Relaxed structures: Fm-3m Ag(100) on P63cm GdInO3(10-10)

10 cells of Ag(100) on 1 of GdInO3(10-10), with [01-3] along [1-210]; the film is strained by −2.0% and −4.8% in the plane and +4.5% along its normal. The learned potential PET-MAD placed the film on the substrate, for up to three pairs of terminations. DFT then relaxed up to 6 Å on each side of the interface, with the rest of the substrate held and the rest of the film rigid, and the same atoms of each slab alone.

The interface (Ag60Gd24In24O72), relaxed in r2SCAN+rVV10:
180
Lattice="6.3234 0 0 0 12.2973 0 0 0 46.08" pbc="T T F"
O 4.56 11.054 6.548
O 6.111 2.388 6.56
O 1.763 4.905 6.552
O 0.217 8.538 6.559
O 2.151 0.878 6.701
In 1.828 2.886 6.713
O 4.176 7.028 6.7
In 4.498 9.035 6.714
Gd 6.288 0.131 6.809
Gd 0.037 6.282 6.811
O 5.348 4.986 8.249
O 0.976 11.136 8.249
Gd 3.17 5.736 8.321
Gd 3.153 11.885 8.323
In 5.19 2.866 8.353
O 3.13 3.252 8.396
In 1.133 9.016 8.353
O 3.194 9.402 8.396
O 5.151 0.749 8.594
O 1.173 6.899 8.595
O 2.019 0.765 10.043
O 4.304 6.914 10.042
In 2.086 2.851 10.205
O 6.301 3.185 10.161
Gd 6.323 5.702 10.236
In 4.238 8.999 10.204
O 0.024 9.335 10.161
Gd 0 11.851 10.236
O 2.185 4.951 10.352
O 4.139 11.099 10.352
Gd 3.162 0.023 11.995
O 5.453 0.761 11.995
O 3.162 2.46 11.995
In 5.271 2.837 11.995
O 5.093 4.933 11.995
Gd 3.162 6.172 11.995
O 0.87 6.91 11.995
O 3.162 8.609 11.995
In 1.053 8.985 11.995
O 1.23 11.082 11.995
O 2.196 4.933 13.668
O 4.127 11.082 13.668
In 2.107 2.837 13.821
O 0 3.176 13.82
Gd 0 5.714 13.82
In 4.216 8.985 13.821
O 0 9.324 13.82
Gd 0 11.863 13.82
O 2.016 0.761 13.979
O 4.307 6.91 13.979
O 5.178 0.761 15.487
O 1.146 6.91 15.487
In 5.269 2.837 15.645
O 3.162 3.176 15.646
Gd 3.162 5.714 15.646
In 1.054 8.985 15.645
O 3.162 9.324 15.646
Gd 3.162 11.863 15.646
O 5.358 4.933 15.799
O 0.966 11.082 15.799
Gd 0 0.023 17.471
O 2.291 0.761 17.471
O 0 2.46 17.471
In 2.109 2.837 17.471
O 1.931 4.933 17.471
Gd 0 6.172 17.471
O 4.032 6.91 17.471
O 0 8.609 17.471
In 4.214 8.985 17.471
O 4.392 11.082 17.471
O 5.358 4.933 19.144
O 0.966 11.082 19.144
In 5.269 2.837 19.298
O 3.162 3.176 19.297
Gd 3.162 5.714 19.297
In 1.054 8.985 19.298
O 3.162 9.324 19.297
Gd 3.162 11.863 19.297
O 5.178 0.761 19.456
O 1.146 6.91 19.456
O 2.016 0.761 20.963
O 4.307 6.91 20.963
In 2.107 2.837 21.121
O 0 3.176 21.122
Gd 0 5.714 21.122
In 4.216 8.985 21.121
O 0 9.324 21.122
Gd 0 11.863 21.122
O 2.196 4.933 21.275
O 4.127 11.082 21.275
Gd 3.152 0.046 22.888
O 5.449 0.783 22.942
Gd 3.17 6.195 22.889
O 0.874 6.923 22.942
O 3.143 2.461 22.959
In 5.263 2.852 22.97
O 5.111 4.937 22.963
O 3.181 8.61 22.966
In 1.058 8.994 22.969
O 1.213 11.083 22.96
O 2.193 4.904 24.511
O 4.124 11.062 24.525
In 2.081 2.813 24.808
O 6.302 3.183 24.823
Gd 0.046 5.729 24.812
In 4.241 8.957 24.816
O 0.009 9.299 24.807
Gd 6.279 11.869 24.803
O 1.985 0.736 24.883
O 4.343 6.868 24.888
Gd 3.217 5.632 26.337
O 1.401 6.928 26.298
Gd 3.106 11.797 26.344
O 4.983 0.766 26.379
O 3.143 3.305 26.546
In 5.225 2.822 26.647
In 1.114 8.953 26.643
O 3.214 9.45 26.575
O 0.975 11.089 26.705
O 5.396 4.982 26.846
Ag 0.934 4.755 28.88
Ag 3.546 9.675 28.899
Ag 3.441 3.499 28.996
Ag 4.775 5.985 28.988
Ag 2.2 7.215 28.98
Ag 6.02 8.441 29.018
Ag 0.925 10.944 28.976
Ag 4.771 12.226 28.954
Ag 2.208 1.076 29.102
Ag 6.07 2.317 29.192
Ag 2.839 5.39 31.043
Ag 5.362 4.175 31.145
Ag 0.325 6.601 31.119
Ag 4.112 7.836 31.07
Ag 1.595 9.079 31.085
Ag 5.379 10.306 31.074
Ag 2.887 11.495 31.055
Ag 0.346 0.426 31.176
Ag 4.121 1.69 31.163
Ag 1.599 2.953 31.173
Ag 4.734 6.015 33.244
Ag 2.218 7.233 33.233
Ag 6.012 8.459 33.229
Ag 3.497 9.676 33.225
Ag 0.974 10.893 33.245
Ag 2.235 1.063 33.258
Ag 6.023 2.306 33.26
Ag 3.485 3.555 33.257
Ag 0.955 4.782 33.257
Ag 4.753 12.132 33.258
Ag 0.327 0.464 35.372
Ag 4.121 1.694 35.372
Ag 1.592 2.923 35.372
Ag 5.386 4.153 35.372
Ag 2.856 5.383 35.372
Ag 0.327 6.612 35.372
Ag 4.121 7.842 35.372
Ag 1.592 9.072 35.372
Ag 5.386 10.302 35.372
Ag 2.856 11.531 35.372
Ag 2.218 1.072 37.508
Ag 6.012 2.302 37.508
Ag 3.483 3.532 37.508
Ag 0.953 4.761 37.508
Ag 4.747 5.991 37.508
Ag 2.218 7.221 37.508
Ag 6.012 8.45 37.508
Ag 3.483 9.68 37.508
Ag 0.953 10.91 37.508
Ag 4.747 12.14 37.508
Ag 0.321 0.458 39.618
Ag 4.116 1.688 39.618
Ag 1.586 2.918 39.618
Ag 5.38 4.148 39.618
Ag 2.851 5.377 39.618
Ag 0.321 6.607 39.618
Ag 4.116 7.837 39.618
Ag 1.586 9.066 39.618
Ag 5.38 10.296 39.618
Ag 2.851 11.526 39.618

The strained slab of Fm-3m Ag(100) alone (Ag60), relaxed in r2SCAN+rVV10:
60
Lattice="6.3234 0 0 0 12.2973 0 0 0 24" pbc="T T F"
Ag 2.222 1.069 6.687
Ag 6.013 2.294 6.686
Ag 3.485 3.529 6.688
Ag 0.953 4.755 6.688
Ag 4.749 5.989 6.689
Ag 2.216 7.214 6.688
Ag 6.013 8.449 6.69
Ag 3.483 9.672 6.688
Ag 0.957 10.907 6.688
Ag 4.748 12.131 6.687
Ag 0.323 0.454 8.797
Ag 4.116 1.677 8.798
Ag 1.589 2.913 8.798
Ag 5.379 4.138 8.797
Ag 2.853 5.373 8.799
Ag 0.321 6.597 8.799
Ag 4.116 7.832 8.8
Ag 1.586 9.057 8.8
Ag 5.382 10.291 8.801
Ag 2.85 11.516 8.798
Ag 2.22 1.062 10.935
Ag 6.018 2.299 10.934
Ag 3.484 3.522 10.934
Ag 0.958 4.758 10.935
Ag 4.749 5.981 10.934
Ag 2.223 7.217 10.935
Ag 6.014 8.44 10.936
Ag 3.488 9.677 10.936
Ag 0.955 10.901 10.935
Ag 4.752 12.138 10.935
Ag 0.326 0.451 13.067
Ag 4.12 1.681 13.067
Ag 1.591 2.911 13.067
Ag 5.385 4.14 13.067
Ag 2.856 5.37 13.067
Ag 0.326 6.6 13.067
Ag 4.12 7.83 13.067
Ag 1.591 9.059 13.067
Ag 5.385 10.289 13.067
Ag 2.856 11.519 13.067
Ag 2.217 1.059 15.204
Ag 6.012 2.289 15.204
Ag 3.482 3.519 15.204
Ag 0.953 4.749 15.204
Ag 4.747 5.978 15.204
Ag 2.217 7.208 15.204
Ag 6.012 8.438 15.204
Ag 3.482 9.668 15.204
Ag 0.953 10.897 15.204
Ag 4.747 12.127 15.204
Ag 0.321 0.446 17.314
Ag 4.115 1.675 17.314
Ag 1.586 2.905 17.314
Ag 5.38 4.135 17.314
Ag 2.85 5.365 17.314
Ag 0.321 6.594 17.314
Ag 4.115 7.824 17.314
Ag 1.586 9.054 17.314
Ag 5.38 10.284 17.314
Ag 2.85 11.513 17.314

The interface (Ag60Gd24In24O72), relaxed in r2SCAN+rVV10:
180
Lattice="6.3234 0 0 0 12.2973 0 0 0 46.08" pbc="T T F"
O 1.782 0.852 6.536
O 4.547 7.002 6.533
O 6.115 3.331 6.584
O 0.212 9.483 6.583
In 1.835 2.868 6.743
In 4.491 9.017 6.742
O 2.116 4.885 6.753
Gd 6.254 5.624 6.827
O 4.208 11.033 6.751
Gd 0.071 11.775 6.827
Gd 3.176 0.007 8.354
O 5.437 0.72 8.401
O 3.141 2.428 8.429
In 5.208 2.824 8.38
Gd 3.148 6.156 8.354
O 0.888 6.868 8.399
O 3.184 8.577 8.426
In 1.116 8.974 8.379
O 5.054 4.962 8.508
O 1.271 11.111 8.508
O 2.179 4.936 10.071
O 4.145 11.085 10.072
In 2.088 2.829 10.236
O 6.307 3.152 10.194
In 4.235 8.978 10.235
O 0.017 9.302 10.194
Gd 6.32 5.719 10.272
Gd 0.004 11.868 10.272
O 2.023 0.753 10.399
O 4.301 6.902 10.397
O 5.178 0.761 11.866
O 1.146 6.91 11.866
In 5.269 2.837 12.024
O 3.162 3.176 12.025
Gd 3.162 5.714 12.025
In 1.054 8.985 12.024
O 3.162 9.324 12.025
Gd 3.162 11.863 12.025
O 5.358 4.933 12.178
O 0.966 11.082 12.178
Gd 0 0.023 13.851
O 2.291 0.761 13.851
O 0 2.46 13.851
In 2.109 2.837 13.851
O 1.931 4.933 13.851
Gd 0 6.172 13.851
O 4.032 6.91 13.851
O 0 8.609 13.851
In 4.214 8.985 13.851
O 4.392 11.082 13.851
O 5.358 4.933 15.523
O 0.966 11.082 15.523
In 5.269 2.837 15.677
O 3.162 3.176 15.676
Gd 3.162 5.714 15.676
In 1.054 8.985 15.677
O 3.162 9.324 15.676
Gd 3.162 11.863 15.676
O 5.178 0.761 15.835
O 1.146 6.91 15.835
O 2.016 0.761 17.342
O 4.307 6.91 17.342
In 2.107 2.837 17.5
O 0 3.176 17.501
Gd 0 5.714 17.501
In 4.216 8.985 17.5
O 0 9.324 17.501
Gd 0 11.863 17.501
O 2.196 4.933 17.654
O 4.127 11.082 17.654
Gd 3.162 0.023 19.327
O 5.453 0.761 19.327
O 3.162 2.46 19.327
In 5.271 2.837 19.327
O 5.093 4.933 19.327
Gd 3.162 6.172 19.327
O 0.87 6.91 19.327
O 3.162 8.609 19.327
In 1.053 8.985 19.327
O 1.23 11.082 19.327
O 2.196 4.933 20.999
O 4.127 11.082 20.999
In 2.107 2.837 21.153
O 0 3.176 21.152
Gd 0 5.714 21.152
In 4.216 8.985 21.153
O 0 9.324 21.152
Gd 0 11.863 21.152
O 2.016 0.761 21.311
O 4.307 6.91 21.311
O 5.18 0.778 22.814
O 1.142 6.925 22.816
Gd 3.167 5.712 22.92
Gd 3.154 11.855 22.918
In 5.269 2.845 22.995
O 3.152 3.159 22.981
In 1.054 8.99 22.996
O 3.175 9.301 22.988
O 0.96 11.078 23.145
O 5.363 4.933 23.155
O 1.905 4.927 24.703
O 4.408 11.083 24.708
Gd 6.293 0.049 24.849
O 2.259 0.742 24.761
O 6.307 2.48 24.846
In 2.093 2.824 24.825
O 4.067 6.882 24.772
O 0.013 8.616 24.845
In 4.234 8.971 24.835
Gd 0.027 6.193 24.863
Gd 3.168 5.627 26.38
Gd 3.155 11.804 26.378
O 0.965 11.137 26.504
O 3.148 3.3 26.565
O 5.387 5.029 26.604
O 3.204 9.467 26.588
O 4.962 0.798 26.707
In 5.24 2.907 26.678
O 1.425 6.963 26.676
In 1.103 9.039 26.674
Ag 0.958 4.773 28.946
Ag 3.547 9.706 28.921
Ag 0.946 10.974 28.925
Ag 3.474 3.535 29.039
Ag 4.806 6.005 29.01
Ag 2.224 7.228 28.993
Ag 6.02 8.483 29.044
Ag 4.798 12.255 28.968
Ag 2.224 1.11 29.115
Ag 6.095 2.359 29.212
Ag 2.858 5.426 31.081
Ag 0.341 6.641 31.141
Ag 4.12 7.87 31.085
Ag 1.608 9.114 31.087
Ag 5.394 10.345 31.08
Ag 2.9 11.53 31.059
Ag 0.366 0.454 31.18
Ag 4.147 1.711 31.186
Ag 1.627 2.975 31.204
Ag 5.384 4.204 31.174
Ag 6.024 8.497 33.242
Ag 3.51 9.712 33.237
Ag 2.254 1.088 33.278
Ag 6.044 2.334 33.28
Ag 3.507 3.584 33.279
Ag 0.974 4.814 33.278
Ag 4.753 6.048 33.267
Ag 2.233 7.27 33.256
Ag 0.992 10.923 33.258
Ag 4.774 12.158 33.275
Ag 0.345 0.496 35.391
Ag 4.139 1.725 35.391
Ag 1.61 2.955 35.391
Ag 5.404 4.185 35.391
Ag 2.874 5.415 35.391
Ag 0.345 6.644 35.391
Ag 4.139 7.874 35.391
Ag 1.61 9.104 35.391
Ag 5.404 10.333 35.391
Ag 2.874 11.563 35.391
Ag 2.236 1.104 37.528
Ag 6.03 2.333 37.528
Ag 3.501 3.563 37.528
Ag 0.971 4.793 37.528
Ag 4.766 6.023 37.528
Ag 2.236 7.252 37.528
Ag 6.03 8.482 37.528
Ag 3.501 9.712 37.528
Ag 0.971 10.942 37.528
Ag 4.766 12.171 37.528
Ag 0.34 0.49 39.637
Ag 4.134 1.72 39.637
Ag 1.604 2.95 39.637
Ag 5.398 4.179 39.637
Ag 2.869 5.409 39.637
Ag 0.34 6.639 39.637
Ag 4.134 7.869 39.637
Ag 1.604 9.098 39.637
Ag 5.398 10.328 39.637
Ag 2.869 11.558 39.637

The interface (Ag60Gd24In24O72), relaxed in r2SCAN+rVV10:
180
Lattice="6.3234 0 0 0 12.2973 0 0 0 46.08" pbc="T T F"
O 5.258 4.834 6.528
O 1.067 10.982 6.528
O 2.953 3.292 6.596
O 3.373 9.444 6.594
In 5.002 2.816 6.749
In 1.323 8.965 6.749
O 4.979 0.798 6.785
Gd 3.159 5.589 6.838
O 1.348 6.947 6.783
Gd 3.165 11.741 6.838
O 2.02 0.693 8.268
O 4.304 6.84 8.265
In 2.037 2.797 8.385
O 6.298 3.138 8.448
Gd 6.32 5.708 8.37
In 4.288 8.945 8.383
O 0.027 9.289 8.448
Gd 0.003 11.856 8.37
O 2.158 4.936 8.647
O 4.165 11.084 8.646
O 5.447 0.756 10.245
O 3.138 2.443 10.201
O 5.098 4.943 10.22
O 0.877 6.904 10.244
O 3.187 8.591 10.199
In 1.081 8.984 10.25
O 1.227 11.092 10.222
Gd 3.164 0.028 10.271
In 5.244 2.835 10.25
Gd 3.159 6.177 10.271
O 2.196 4.933 11.879
O 4.127 11.082 11.879
In 2.107 2.837 12.033
O 0 3.176 12.032
Gd 0 5.714 12.032
In 4.216 8.985 12.033
O 0 9.324 12.032
Gd 0 11.863 12.032
O 2.016 0.761 12.191
O 4.307 6.91 12.191
O 5.178 0.761 13.699
O 1.146 6.91 13.699
In 5.269 2.837 13.857
O 3.162 3.176 13.858
Gd 3.162 5.714 13.858
In 1.054 8.985 13.857
O 3.162 9.324 13.858
Gd 3.162 11.863 13.858
O 5.358 4.933 14.011
O 0.966 11.082 14.011
Gd 0 0.023 15.683
O 2.291 0.761 15.683
O 0 2.46 15.683
In 2.109 2.837 15.683
O 1.931 4.933 15.683
Gd 0 6.172 15.683
O 4.032 6.91 15.683
O 0 8.609 15.683
In 4.214 8.985 15.683
O 4.392 11.082 15.683
O 5.358 4.933 17.356
O 0.966 11.082 17.356
In 5.269 2.837 17.509
O 3.162 3.176 17.509
Gd 3.162 5.714 17.509
In 1.054 8.985 17.509
O 3.162 9.324 17.509
Gd 3.162 11.863 17.509
O 5.178 0.761 17.668
O 1.146 6.91 17.668
O 2.016 0.761 19.175
O 4.307 6.91 19.175
In 2.107 2.837 19.333
O 0 3.176 19.334
Gd 0 5.714 19.334
In 4.216 8.985 19.333
O 0 9.324 19.334
Gd 0 11.863 19.334
O 2.196 4.933 19.487
O 4.127 11.082 19.487
Gd 3.162 0.023 21.159
O 5.453 0.761 21.159
O 3.162 2.46 21.159
In 5.271 2.837 21.159
O 5.093 4.933 21.159
Gd 3.162 6.172 21.159
O 0.87 6.91 21.159
O 3.162 8.609 21.159
In 1.053 8.985 21.159
O 1.23 11.082 21.159
O 2.193 4.92 22.832
O 4.131 11.067 22.83
Gd 6.319 5.697 22.93
Gd 0.006 11.85 22.927
In 2.098 2.834 23.009
O 6.3 3.178 23
In 4.226 8.981 23.006
O 0.02 9.328 22.992
O 2.032 0.767 23.151
O 4.291 6.915 23.161
O 5.17 0.78 24.578
O 1.16 6.933 24.57
In 5.222 2.874 24.837
In 1.097 9.021 24.827
O 3.127 3.227 24.857
O 5.325 4.976 24.911
Gd 3.128 5.71 24.872
O 3.201 9.358 24.859
O 0.996 11.114 24.905
Gd 3.196 11.854 24.861
Gd 0.033 0.123 26.371
Gd 6.29 6.294 26.371
O 2.228 0.794 26.533
O 6.265 2.425 26.591
O 1.72 4.964 26.632
O 4.064 6.904 26.642
O 0.035 8.588 26.57
In 2.039 2.887 26.692
In 4.271 9.018 26.692
O 4.544 11.125 26.67
Ag 2.236 0.922 28.93
Ag 5.954 2.195 28.932
Ag 2.229 7.124 28.924
Ag 0.955 4.674 28.991
Ag 4.7 5.89 29.021
Ag 6.032 8.36 29.047
Ag 4.711 11.94 28.966
Ag 3.477 3.418 29.05
Ag 0.958 10.787 29.112
Ag 3.412 9.542 29.226
Ag 0.28 0.369 31.06
Ag 4.109 1.554 31.084
Ag 1.571 2.787 31.089
Ag 5.382 4.029 31.092
Ag 2.836 5.261 31.143
Ag 0.325 6.473 31.082
Ag 4.12 7.694 31.179
Ag 1.555 8.922 31.205
Ag 5.36 10.188 31.189
Ag 2.814 11.447 31.183
Ag 5.993 2.189 33.24
Ag 3.478 3.405 33.245
Ag 2.188 0.978 33.26
Ag 0.947 4.631 33.258
Ag 4.75 5.853 33.269
Ag 2.206 7.088 33.282
Ag 5.997 8.317 33.282
Ag 3.459 9.568 33.282
Ag 0.927 10.813 33.28
Ag 4.73 12.04 33.278
Ag 0.306 0.341 35.394
Ag 4.1 1.57 35.394
Ag 1.571 2.8 35.394
Ag 5.365 4.03 35.394
Ag 2.835 5.26 35.394
Ag 0.306 6.489 35.394
Ag 4.1 7.719 35.394
Ag 1.571 8.949 35.394
Ag 5.365 10.179 35.394
Ag 2.835 11.408 35.394
Ag 2.197 0.949 37.53
Ag 5.991 2.179 37.53
Ag 3.462 3.408 37.53
Ag 0.932 4.638 37.53
Ag 4.726 5.868 37.53
Ag 2.197 7.098 37.53
Ag 5.991 8.327 37.53
Ag 3.462 9.557 37.53
Ag 0.932 10.787 37.53
Ag 4.726 12.017 37.53
Ag 0.3 0.335 39.64
Ag 4.095 1.565 39.64
Ag 1.565 2.795 39.64
Ag 5.359 4.024 39.64
Ag 2.83 5.254 39.64
Ag 0.3 6.484 39.64
Ag 4.095 7.714 39.64
Ag 1.565 8.943 39.64
Ag 5.359 10.173 39.64
Ag 2.83 11.403 39.64
